Relaxed surfaces of Cs2CdGeTe4 (Pca21)

Miller indices refer to the conventional cell with roughly a = 14.9 Å, b = 7.3 Å, c = 23.4 Å. A slab's termination, or an adsorbate's site, needn't be the most stable one. Unless it was free, the lattice is the bulk crystal's, which may come from another functional.

A (012) slab (16 Cd, 32 Cs, 16 Ge and 64 Te atoms), relaxed in r2SCAN+rVV10 with the first 44 atoms held:
128
Lattice="14.8264 0 0 0 27.6984 0 0 0 28.4003" pbc="T T F"
Cs 11.309 9.107 11.795
Cs 10.93 22.956 11.795
Cs 8.4 1.781 12.344
Cs 13.839 15.63 12.344
Te 12.105 0.406 12.571
Te 10.135 14.255 12.571
Cs 0.987 1.362 13.02
Cs 6.426 15.211 13.02
Te 14.214 7.222 13.211
Te 8.025 21.072 13.211
Cs 11.365 4.455 13.4
Te 7.108 5.021 13.381
Cs 10.874 18.304 13.4
Te 0.305 18.87 13.381
Cs 3.896 7.974 13.623
Cs 3.517 21.823 13.623
Cs 8.28 10.979 13.836
Cs 13.96 24.828 13.836
Te 4.633 11.803 14.007
Te 2.78 25.653 14.007
Cs 0.867 10.633 14.393
Cs 6.547 24.483 14.393
Cs 3.952 3.496 14.945
Cs 3.461 17.345 14.945
Te 12.046 11.153 15.055
Te 10.194 25.003 15.055
Te 10.113 7.642 15.23
Te 12.126 21.491 15.23
Cd 10.915 13.711 15.336
Cd 11.325 27.56 15.336
Te 6.414 0.548 15.47
Te 14.521 3.731 15.461
Te 1 14.397 15.47
Te 7.718 17.58 15.461
Cd 7.532 6.578 15.696
Cd 14.707 20.427 15.696
Cd 0.119 6.497 15.827
Cd 7.294 20.346 15.827
Cd 3.502 13.191 16.174
Cd 3.912 27.041 16.174
Te 10.018 2.173 16.325
Te 12.222 16.023 16.325
Te 6.219 8.937 16.48
Te 1.194 22.787 16.48
Cs 0.996 13.634 8.574
Cs 6.417 27.483 8.574
Cs 3.753 7.191 8.74
Cs 3.66 21.04 8.74
Te 10.059 1.165 8.904
Te 12.18 15.015 8.904
Te 10.181 11.368 9.022
Te 12.058 25.217 9.022
Te 14.513 7.426 9.121
Te 7.726 21.275 9.121
Te 6.455 4.314 9.203
Te 0.958 18.164 9.203
Cd 11.226 3.514 9.735
Cd 11.013 17.363 9.735
Cd 7.671 10.73 9.957
Te 6.015 12.937 10.006
Cd 14.569 24.58 9.957
Te 1.398 26.786 10.006
Te 10.044 6.005 10.083
Te 12.196 19.854 10.083
Te 13.891 3.509 10.51
Te 2.759 10.479 10.451
Ge 11.316 13.151 10.541
Te 8.349 17.359 10.51
Te 4.654 24.328 10.451
Ge 10.924 27 10.541
Cd 4.264 3.327 10.585
Cd 0.057 9.719 10.588
Cd 3.149 17.176 10.585
Cd 7.356 23.568 10.588
Ge 7.605 5.906 10.968
Te 6.647 8.372 11.008
Ge 14.634 19.755 10.968
Te 0.766 22.221 11.008
Ge 0.057 5.805 11.114
Ge 7.356 19.654 11.114
Te 13.653 12.106 11.313
Te 8.587 25.955 11.313
Ge 4.026 12.476 11.593
Ge 3.387 26.326 11.593
Te 2.518 5.143 11.737
Te 4.896 18.992 11.737
Te 4.768 0.849 11.779
Te 2.645 14.699 11.779
Te 8.322 13.618 16.491
Te 13.918 27.467 16.491
Ge 11.366 9.337 16.811
Ge 10.874 23.187 16.811
Te 2.75 6.539 16.856
Te 4.663 20.388 16.856
Ge 7.596 2.023 17.317
Ge 14.644 15.872 17.317
Ge 0.128 1.999 17.387
Te 6.657 4.479 17.383
Ge 7.285 15.848 17.387
Te 0.756 18.328 17.383
Te 13.637 8.266 17.552
Te 8.602 22.115 17.552
Te 2.627 1.304 17.727
Te 4.786 15.154 17.727
Te 2.764 10.888 17.754
Te 4.65 24.737 17.754
Ge 4.02 8.595 17.874
Ge 3.393 22.445 17.874
Cs 11.709 5.085 18.029
Cs 10.53 18.934 18.029
Cs 14.081 11.888 18.302
Cs 8.158 25.737 18.302
Te 10.302 10.284 18.907
Te 11.938 24.133 18.907
Cs 6.252 11.757 19.193
Cs 1.161 25.606 19.193
Cs 11.411 0.364 19.439
Cs 10.828 14.213 19.439
Cs 8.054 7.305 19.524
Cs 14.185 21.154 19.524
Te 14.269 2.805 19.686
Te 7.971 16.654 19.686
Te 7.545 1.392 19.755
Te 14.695 15.242 19.755
Cs 3.414 4.379 19.893
Cs 3.999 18.228 19.893
Te 4.543 8.163 20.313
Te 2.871 22.012 20.313

A (100) slab (8 Cd, 16 Cs, 8 Ge and 32 Te atoms), relaxed in r2SCAN+rVV10 with the first 24 atoms held:
64
Lattice="7.2993 0 0 0 23.539 0 0 0 31.5165" pbc="T T F"
Te 4.266 12.296 12.978
Te 0.521 22.739 13.037
Te 6.266 3.419 13.058
Te 2.779 7.489 13.154
Te 0.655 13.428 14.564
Cs 6.901 9.92 14.771
Te 4.391 21.09 14.759
Cs 3.322 1.317 14.892
Te 4.771 16.609 15.146
Te 1.224 18.39 15.453
Cd 7.222 4.077 15.639
Ge 3.568 7.095 15.603
Cd 0.077 15.846 15.877
Ge 3.731 18.865 15.913
Te 6.075 6.62 16.063
Te 2.529 4.839 16.37
Cs 3.978 13.087 16.625
Cs 0.398 21.69 16.745
Te 2.909 9.32 16.758
Te 6.645 1.659 16.952
Te 4.521 19.258 18.363
Te 3.033 0.526 18.539
Te 6.778 10.969 18.48
Te 1.034 15.188 18.458
Te 4.201 4.559 8.811
Te 0.73 6.874 8.945
Ge 3.228 6.831 9.16
Cd 6.962 4.297 9.348
Cs 3.065 13.028 9.373
Cs 6.849 21.58 9.351
Te 4.489 8.956 9.501
Te 0.711 1.791 9.645
Te 2.797 19.489 10.419
Te 6.599 14.855 10.605
Te 4.25 0.469 11.083
Te 0.412 10.776 11.098
Ge 6.632 1.116 11.794
Cd 3.058 10.019 11.904
Cs 2.619 3.853 12.169
Cs 2.595 16.085 12.226
Cd 3.125 21.529 12.173
Cs 6.37 7.107 12.253
Ge 6.73 12.931 12.267
Cs 6.364 18.783 12.259
Ge 0.569 1.161 19.25
Cs 4.705 4.315 19.291
Cs 0.936 7.013 19.257
Cd 4.174 9.759 19.344
Cs 4.68 15.623 19.347
Cs 0.929 18.876 19.263
Cd 4.241 21.789 19.613
Ge 0.667 12.885 19.722
Te 3.049 12.239 20.434
Te 6.887 22.545 20.419
Te 0.7 3.085 20.912
Te 4.502 7.719 21.098
Te 6.588 13.56 21.871
Te 2.81 20.725 22.015
Cs 4.234 1.258 22.143
Cs 0.45 9.81 22.166
Cd 0.338 16.067 22.168
Ge 4.072 18.601 22.357
Te 6.569 18.643 22.572
Te 3.098 16.328 22.705

A (012) slab (16 Cd, 32 Cs, 16 Ge and 64 Te atoms), relaxed in r2SCAN+rVV10 with the first 42 atoms held:
128
Lattice="14.8264 0 0 0 27.6984 0 0 0 28.7863" pbc="T T F"
Cs 8.4 5.628 12.344
Cs 13.839 19.477 12.344
Te 12.105 4.253 12.571
Te 10.135 18.102 12.571
Cs 0.987 5.209 13.02
Cs 6.426 19.058 13.02
Te 14.214 11.069 13.211
Te 8.025 24.919 13.211
Cs 11.365 8.302 13.4
Te 7.108 8.868 13.381
Cs 10.874 22.151 13.4
Te 0.305 22.718 13.381
Cs 3.896 11.821 13.623
Cs 3.517 25.67 13.623
Cs 13.96 0.977 13.836
Cs 8.28 14.826 13.836
Te 2.78 1.801 14.007
Te 4.633 15.65 14.007
Cs 6.547 0.631 14.393
Cs 0.867 14.48 14.393
Cs 3.952 7.343 14.945
Cs 3.461 21.193 14.945
Te 10.194 1.151 15.055
Te 12.046 15 15.055
Te 10.113 11.489 15.23
Te 12.126 25.338 15.23
Cd 11.325 3.709 15.336
Cd 10.915 17.558 15.336
Te 6.414 4.395 15.47
Te 14.521 7.578 15.461
Te 1 18.245 15.47
Te 7.718 21.427 15.461
Cd 7.532 10.425 15.696
Cd 14.707 24.274 15.696
Cd 0.119 10.344 15.827
Cd 7.294 24.193 15.827
Cd 3.912 3.189 16.174
Cd 3.502 17.038 16.174
Te 10.018 6.02 16.325
Te 12.222 19.87 16.325
Te 6.219 12.784 16.48
Te 1.194 26.634 16.48
Cs 0.974 17.359 8.569
Cs 3.673 24.898 8.653
Cs 3.818 10.99 8.761
Te 9.982 4.97 8.928
Te 12.179 18.807 8.93
Te 12.014 1.324 9.035
Te 14.567 11.225 9.147
Te 10.175 15.165 9.063
Te 7.761 25.211 9.133
Te 0.952 21.965 9.232
Te 6.444 8.113 9.307
Cd 11.202 7.273 9.73
Cd 10.992 21.153 9.741
Cd 14.51 0.698 9.974
Cd 7.64 14.573 9.964
Te 5.972 16.77 10.003
Te 1.356 2.863 10.083
Te 10.05 9.795 10.091
Te 12.2 23.636 10.086
Cd 7.341 27.694 10.336
Ge 10.904 3.143 10.537
Te 2.69 14.291 10.517
Te 8.325 21.248 10.501
Cd 4.244 7.025 10.649
Te 13.866 7.319 10.56
Ge 11.321 16.943 10.565
Cd 3.173 21.023 10.585
Te 4.598 0.237 10.691
Cd 14.815 13.428 10.762
Ge 7.607 9.733 10.968
Ge 14.641 23.592 10.959
Te 0.772 26.037 10.989
Ge 0.079 9.591 11.128
Te 6.683 12.223 11.076
Ge 7.353 23.567 11.089
Te 5 4.451 11.264
Te 13.638 15.898 11.349
Te 8.713 2.051 11.534
Ge 3.433 2.411 11.551
Ge 3.989 16.299 11.592
Te 2.544 8.944 11.742
Te 4.898 22.858 11.726
Cs 11.166 12.847 11.846
Te 2.629 18.535 11.756
Cs 10.982 26.708 11.801
Te 13.905 3.612 16.524
Te 8.362 17.501 16.616
Ge 11.366 13.186 16.814
Ge 10.923 27.077 16.811
Te 2.746 10.397 16.87
Te 4.671 24.149 16.96
Ge 7.59 5.886 17.319
Ge 14.636 19.704 17.3
Ge 0.13 5.846 17.394
Te 6.659 8.338 17.417
Ge 7.287 19.75 17.407
Te 0.669 22.185 17.39
Te 8.629 25.981 17.53
Te 13.632 12.108 17.569
Te 2.63 5.139 17.749
Te 4.636 0.825 17.844
Te 2.76 14.751 17.779
Te 4.809 18.99 17.753
Ge 4.022 12.451 17.878
Cs 10.647 22.812 17.896
Ge 3.374 26.247 17.881
Cs 11.715 8.924 18.01
Cs 8.15 1.968 18.165
Cs 14.06 15.726 18.299
Te 10.301 14.173 18.901
Te 11.901 0.279 18.975
Cs 1.136 1.798 19.181
Cs 6.257 15.538 19.188
Cs 11.397 4.253 19.441
Cs 8.079 11.171 19.5
Cs 10.811 18.143 19.484
Cs 14.158 25.048 19.481
Te 14.28 6.659 19.697
Te 7.944 20.722 19.688
Te 7.535 5.218 19.758
Te 14.742 19.091 19.759
Cs 3.437 8.23 19.884
Cs 3.217 21.544 19.968
Cs 6.525 24.56 20.212
Te 4.559 12.016 20.319
Te 2.871 25.687 20.339

A (101) slab (16 Cd, 32 Cs, 16 Ge and 64 Te atoms), relaxed in r2SCAN+rVV10 with the first 46 atoms held:
128
Lattice="14.5985 0 0 0 27.8191 0 0 0 28.9252" pbc="T T F"
Te 6.778 10.732 12.354
Te 14.078 10.732 12.354
Ge 0.595 13.074 12.361
Ge 7.895 13.074 12.361
Te 6.075 5.764 12.628
Te 13.374 5.764 12.628
Te 2.529 17.678 12.801
Te 9.828 17.678 12.801
Te 3.033 12.873 13.265
Te 10.332 12.873 13.265
Cd 4.143 10.306 13.545
Cd 11.442 10.306 13.545
Cd 7.222 3.386 13.624
Cd 14.522 3.386 13.624
Te 2.529 4.421 13.837
Te 9.828 4.421 13.837
Cd 7.222 17.423 13.826
Cd 14.522 17.423 13.826
Cd 3.157 24.434 13.892
Cd 10.456 24.434 13.892
Te 6.645 14.677 14.004
Te 13.944 14.677 14.004
Te 0.521 25.692 14.022
Te 7.82 25.692 14.022
Te 2.779 21.634 14.11
Te 10.078 21.634 14.11
Cs 3.322 0.653 14.463
Cs 10.621 0.653 14.463
Cs 0.909 7.845 15.047
Cs 8.209 7.845 15.047
Cs 6.39 22.016 15.463
Cs 13.689 22.016 15.463
Cs 3.322 15.486 15.929
Cs 10.621 15.486 15.929
Te 6.645 2.04 16.024
Te 13.944 2.04 16.024
Te 4.521 8.899 15.975
Te 11.82 8.899 15.975
Cs 0.398 11.819 16.048
Cs 7.697 11.819 16.048
Te 6.266 18.241 16.36
Te 13.565 18.241 16.36
Te 4.391 25.214 16.357
Te 11.69 25.214 16.357
Cs 4.725 5.245 16.751
Cs 12.024 5.245 16.751
Cs 11.268 24.349 8.54
Cs 6.6 3.789 9.296
Cs 13.915 3.85 9.266
Te 3.014 4.997 9.505
Te 10.308 5.075 9.485
Cs 0.836 17.946 9.472
Cs 8.06 17.945 9.485
Te 0.275 26.069 9.474
Te 7.941 26.211 9.571
Te 3.187 20.776 9.784
Te 10.334 20.839 9.802
Cs 7.095 7.959 9.9
Cs 14.399 7.971 9.909
Cs 3.951 11.633 9.865
Cs 11.244 11.636 9.865
Te 0.749 13.89 9.894
Te 8.04 13.889 9.892
Cs 2.67 0.979 10.465
Cs 9.927 1.371 10.739
Cs 4.713 15.557 10.937
Cs 12.02 15.558 10.932
Cs 7.193 22.833 11.204
Cs 0.375 22.806 11.319
Te 4.357 25.535 11.562
Te 3.061 8.382 11.675
Te 10.344 8.398 11.683
Te 11.514 25.85 11.762
Ge 6.754 26.558 11.821
Ge 14.01 26.567 11.832
Te 6.208 1.346 11.923
Te 13.637 1.382 11.852
Ge 3.575 5.795 11.895
Ge 10.874 5.819 11.897
Te 6.074 19.425 12.231
Te 13.36 19.44 12.175
Ge 3.53 20.026 12.183
Ge 10.813 20.039 12.193
Cs 2.631 19.268 17.003
Cs 9.938 19.283 17.017
Te 10.299 2.117 17.839
Te 3.021 2.15 17.864
Cs 0.628 26.701 18.029
Cs 8.004 26.734 17.993
Ge 0.517 2.876 18.17
Ge 7.824 2.899 18.177
Te 1.151 5.446 18.16
Te 8.466 5.44 18.151
Te 1.243 23.149 18.199
Te 8.54 23.183 18.235
Ge 3.682 9.799 18.348
Ge 10.983 9.812 18.35
Ge 3.729 23.859 18.483
Ge 11.033 23.906 18.507
Te 4.763 12.155 18.621
Te 12.047 12.182 18.581
Te 0.44 14.59 18.621
Te 7.73 14.594 18.622
Ge 6.699 16.994 18.693
Ge 14.002 16.988 18.694
Te 1.195 9.974 19.012
Te 8.49 10.002 19.009
Cd 7.109 7.632 19.111
Cd 14.329 7.648 19.094
Te 4.674 21.537 19.112
Te 11.955 21.573 19.147
Cd 4.465 0.211 19.261
Cd 3.149 14.331 19.33
Cd 10.439 14.342 19.327
Cd 11.747 0.359 19.418
Cd 0.038 21.003 19.481
Cd 7.363 21.01 19.489
Te 4.269 16.856 19.607
Te 11.57 16.863 19.606
Te 4.519 7.905 19.931
Te 11.749 7.887 19.888
Te 6.62 1.88 20.222
Te 14.052 1.882 20.27
Te 0.82 18.49 20.261
Te 8.12 18.488 20.267
Te 4.278 25.546 20.384
Te 11.635 25.604 20.391
Cs 3.418 4.251 21.048

A (201) slab (16 Cd, 32 Cs, 16 Ge and 64 Te atoms), relaxed in r2SCAN+rVV10 with the first 62 atoms held:
128
Lattice="7.2993 0 0 0 49.3574 0 0 0 31.6386" pbc="T T F"
Te 4.521 4.134 12.514
Te 2.779 28.812 12.514
Cd 7.222 12.924 12.601
Cd 0.077 37.602 12.601
Te 4.266 21.562 12.671
Te 3.033 46.241 12.671
Ge 6.704 22.381 13.102
Ge 0.595 47.06 13.102
Cs 0.398 6.939 13.326
Cs 6.901 31.618 13.326
Te 1.034 0.223 13.646
Te 6.266 24.902 13.646
Te 2.779 16.924 13.947
Te 4.521 41.603 13.947
Cs 3.322 10.516 14.143
Cs 3.978 35.194 14.143
Cd 3.157 19.688 14.447
Cd 4.143 44.366 14.447
Te 0.521 20.871 14.892
Te 6.778 45.55 14.892
Ge 3.731 4.494 14.968
Ge 3.568 29.173 14.968
Te 6.266 13.071 15.261
Te 1.034 37.75 15.261
Te 4.391 6.963 15.401
Cs 6.39 16.95 15.352
Te 2.909 31.642 15.401
Cs 0.909 41.629 15.352
Te 1.224 4.179 15.55
Te 6.075 28.858 15.55
Cd 0.077 1.626 15.91
Cd 7.222 26.305 15.91
Cs 3.322 23.448 16.026
Cs 3.978 48.127 16.026
Cs 2.574 13.969 16.232
Cs 4.725 38.648 16.232
Te 4.771 2.573 16.378
Te 2.529 27.251 16.378
Te 0.521 9.053 16.549
Te 6.778 33.732 16.549
Te 4.391 19.816 17.03
Te 2.909 44.494 17.03
Ge 6.704 11.317 17.15
Ge 0.595 35.995 17.15
Cd 3.157 8.339 17.592
Cd 4.143 33.017 17.592
Te 6.645 24.393 17.888
Te 0.655 49.071 17.888
Te 4.266 10.893 17.973
Te 3.033 35.571 17.973
Cs 6.39 5.577 18.419
Cs 0.909 30.256 18.419
Te 1.224 17.449 18.504
Te 6.075 42.127 18.504
Te 4.771 15.658 18.746
Cs 0.398 20.985 18.745
Te 2.529 40.336 18.746
Cs 6.901 45.663 18.745
Ge 3.731 18.04 18.8
Ge 3.568 42.719 18.8
Te 0.655 12.45 19.146
Te 6.645 37.128 19.146
Te 0.603 10.512 7.909
Te 6.696 35.191 7.909
Cs 0.585 14.407 8.715
Cs 6.715 39.085 8.715
Cs 4.298 11.368 8.852
Cs 3.001 36.047 8.852
Te 6.81 6.652 9.599
Te 3.147 16.996 9.579
Te 0.489 31.33 9.599
Te 4.153 41.675 9.579
Ge 0.431 9.097 9.986
Ge 6.868 33.776 9.986
Te 0.468 22.525 10.803
Te 6.831 47.204 10.803
Cd 4.435 6.569 11.025
Te 2.839 8.786 11.005
Cd 2.864 31.247 11.025
Te 4.46 33.464 11.005
Cs 0.181 18.891 11.316
Cs 7.119 43.569 11.316
Cs 0.868 3.305 11.466
Cs 6.432 27.983 11.466
Ge 3.536 15.754 11.728
Ge 3.764 40.433 11.728
Te 2.623 13.294 11.841
Te 4.676 37.972 11.841
Te 6.118 15.382 11.868
Te 1.182 40.061 11.868
Te 6.448 10.24 11.967
Te 0.851 34.918 11.967
Cs 4.628 0.269 12.317
Cs 2.671 24.948 12.317
Cd 0.111 15.095 19.07
Cd 7.188 39.773 19.07
Cs 2.517 2.665 19.381
Cs 4.783 27.344 19.381
Te 2.804 6.337 19.537
Te 4.495 31.016 19.537
Te 3.015 23.981 19.753
Te 4.284 48.659 19.753
Ge 0.498 24.637 20.189
Ge 6.801 49.316 20.189
Cs 0.006 9.069 20.395
Cs 7.293 33.748 20.395
Cd 4.391 21.775 20.681
Cd 2.908 46.454 20.681
Te 6.137 2.412 20.869
Te 1.162 27.09 20.869
Te 4.443 19.08 21.074
Te 2.857 43.759 21.074
Cs 4.051 12.471 21.295
Cs 3.249 37.15 21.295
Ge 3.547 6.746 22.032
Te 6.66 23.134 21.961
Ge 3.752 31.425 22.032
Te 0.639 47.812 21.961
Cd 0.2 4.372 22.29
Cd 7.099 29.051 22.29
Te 6.053 6.631 22.704
Te 1.246 31.31 22.704
Te 2.868 9.026 22.848
Te 4.431 33.705 22.848
Cs 3.638 0.759 23.237
Te 2.766 4.484 23.156
Cs 3.661 25.438 23.237
Te 4.533 29.163 23.156

A (011) slab (16 Cd, 32 Cs, 16 Ge and 64 Te atoms), relaxed in r2SCAN+rVV10 with the first 64 atoms held:
128
Lattice="14.8264 0 0 0 24.6447 0 0 0 31.9546" pbc="T T F"
Cd 10.915 14.183 12.44
Cs 8.4 1.884 12.547
Te 8.607 22.866 12.513
Ge 3.438 23.343 12.599
Te 7.108 5.281 12.735
Te 12.046 11.637 12.812
Te 12.222 16.669 12.815
Cs 11.365 4.737 12.896
Te 12.105 0.61 13.114
Cs 0.987 1.648 13.307
Cd 3.502 13.891 13.382
Te 0.612 19.274 13.361
Ge 14.671 16.811 13.686
Cs 10.93 20.078 13.658
Te 8.413 14.442 13.812
Ge 7.258 16.763 13.842
Te 10.113 8.282 13.866
Te 4.809 16.153 14.479
Cs 3.952 4.199 14.633
Cd 7.532 7.37 14.584
Cd 0.119 7.325 14.731
Te 6.219 9.851 14.749
Ge 11.389 10.293 14.948
Te 14.521 4.556 15.074
Te 2.78 23.244 15.12
Cs 13.96 22.403 15.162
Te 8.025 18.61 15.503
Te 2.721 12.16 15.605
Cs 3.517 19.44 15.712
Te 2.7 7.67 15.84
Cs 6.547 22.209 15.788
Cd 11.325 0.78 15.926
Te 6.414 1.478 15.883
Te 13.633 9.463 15.999
Cs 13.839 13.125 16.033
Ge 3.975 9.94 16.085
Te 0.305 16.522 16.221
Te 10.018 3.266 16.301
Te 10.194 22.878 16.298
Cs 10.874 15.979 16.382
Te 10.135 11.852 16.6
Te 6.801 5.871 16.847
Cs 6.426 12.89 16.793
Cd 3.912 0.488 16.868
Cs 11.309 6.674 17.144
Ge 7.568 3.408 17.172
Te 13.827 1.039 17.298
Ge 0.155 3.359 17.327
Te 12.126 19.524 17.351
Te 2.605 2.75 17.965
Cs 3.461 15.44 18.119
Cd 14.707 18.612 18.07
Cd 7.294 18.566 18.217
Te 1.194 21.092 18.235
Ge 10.851 21.534 18.434
Cs 8.28 9 18.648
Te 4.633 9.84 18.606
Te 7.718 15.797 18.56
Te 14.214 5.206 18.989
Te 4.692 23.401 19.091
Cs 3.896 6.037 19.198
Cs 0.867 8.805 19.274
Te 4.713 18.911 19.326
Te 1 12.719 19.369
Cs 13.772 24.431 8.428
Te 6.566 3.527 9.127
Te 10.052 0.361 9.362
Te 10.102 5.332 9.408
Te 7.188 8.06 9.474
Cd 11.189 2.84 9.663
Cs 11.034 8.83 10.136
Ge 7.608 5.666 10.181
Ge 0.149 5.481 10.251
Te 13.872 3.043 10.375
Te 12.051 21.558 10.371
Cd 4.272 3.193 10.57
Cs 3.681 17.375 11.073
Te 1.298 23.278 11.106
Te 4.179 12.281 11.264
Ge 10.863 23.647 11.442
Te 2.407 4.977 11.491
Te 7.746 17.829 11.508
Cd 14.512 21.097 11.547
Cs 7.751 11.293 11.695
Te 4.872 0.683 11.813
Cs 4.249 8.268 11.822
Te 14.08 7.317 11.972
Cd 7.259 20.503 12.002
Te 4.54 20.981 12.26
Te 1.022 14.917 12.388
Cs 0.897 10.86 12.536
Cs 8.371 24.445 19.15
Cd 10.969 12.03 19.406
Te 8.586 20.701 19.42
Te 12.031 9.451 19.627
Te 6.912 3.164 19.739
Te 12.216 14.53 19.711
Ge 3.391 21.162 19.692
Cs 11.841 2.384 20.299
Cd 3.576 11.885 20.265
Te 0.549 17.088 20.313
Te 11.805 22.882 20.342
Cs 0.619 23.951 20.482
Te 8.401 12.309 20.639
Ge 14.626 14.63 20.737
Cd 7.648 5.605 20.819
Te 10.345 5.933 20.809
Ge 7.354 14.705 20.867
Cs 11.28 18.124 20.853
Te 4.861 14.087 21.469
Cs 3.78 1.779 21.627
Cd 14.629 4.948 21.783
Ge 11.412 8.125 21.807
Te 6.374 7.815 21.932
Te 2.962 21.266 22.2
Cs 6.59 19.931 22.432
Ge 3.897 7.71 22.511
Te 0.211 2.422 22.61
Te 2.918 10.022 22.601
Cs 14.014 10.966 22.575
Te 2.664 5.577 22.826
Te 8.105 16.204 22.791
Te 13.626 7.302 22.885
Cs 3.088 17.216 22.882
Cs 10.907 13.696 23.225
Te 14.784 14.525 23.272
Te 10.171 9.638 23.402
Cs 6.501 11.238 23.636
